Relaxed crystal structures

KPaF6 (P-31c), relaxed in r2SCAN:
{"group": "P-31c", "cell": {"a": 6.509, "c": 11.468}, "sites": [["K", "2c", "1/3", "2/3", 0.25], ["Pa", "2b", 0, 0, 0], ["F", "12i", 0.1832, 0.3019, 0.1061]]}

CsPaF6 (P-31c), relaxed in r2SCAN:
{"group": "P-31c", "cell": {"a": 5.748, "c": 13.768}, "sites": [["Cs", "2b", 0, 0, 0], ["Pa", "2c", "1/3", "2/3", 0.25], ["F", "12i", 0.3339, 0.3741, 0.1584]]}

KPaF6 (R3), relaxed in r2SCAN:
{"group": "R3", "cell": {"a": 5.446, "c": 37.519}, "sites": [["K", "3a", 0, 0, 0.4116], ["K", "3a", 0, 0, 0.245], ["Pa", "3a", 0, 0, -0.0049], ["Pa", "3a", 0, 0, 0.8282], ["F", "9b", 0.3079, 0.3113, 0.0287], ["F", "9b", 0.005, 0.3114, 0.9614], ["F", "9b", 0.3059, 0.3119, 0.8619], ["F", "9b", 0.693, 0.6878, 0.7947]]}

CsSbF6 (P-31c), relaxed in r2SCAN:
{"group": "P-31c", "cell": {"a": 6.201, "c": 11.883}, "sites": [["Cs", "2b", 0, 0, 0], ["Sb", "2c", "1/3", "2/3", 0.25], ["F", "12i", 0.3326, 0.4175, 0.1574]]}

CsPF6 (P63/mmc), relaxed in r2SCAN:
{"group": "P6_3/mmc", "cell": {"a": 5.591, "c": 9.978}, "sites": [["Cs", "2c", "1/3", "2/3", 0.25], ["P", "2a", 0, 0, 0], ["F", "12k", 0.1366, 0.2732, 0.5934]]}

Cs2ThF6 (P-3), relaxed in r2SCAN:
{"group": "P-3", "cell": {"a": 6.777, "c": 4.893}, "sites": [["Cs", "2d", "1/3", "2/3", 0.702], ["Th", "1a", 0, 0, 0], ["F", "6g", 0.1903, 0.8671, 0.2382]]}

CsSbF6 (P6322), relaxed in r2SCAN:
{"group": "P6_322", "cell": {"a": 6.188, "c": 11.898}, "sites": [["Cs", "2a", 0, 0, 0], ["Sb", "2c", "1/3", "2/3", 0.25], ["F", "12i", 0.3328, 0.4171, 0.1575]]}

Cs2PbF6 (P63mc), relaxed in r2SCAN:
{"group": "P6_3mc", "cell": {"a": 6.506, "c": 10.204}, "sites": [["Cs", "2b", "1/3", "2/3", 0.89], ["Cs", "2a", 0, 0, 0.6195], ["Pb", "2b", "1/3", "2/3", 0.2808], ["F", "6c", 0.1761, 0.8239, 0.3867], ["F", "6c", 0.4818, 0.5182, 0.1595]]}
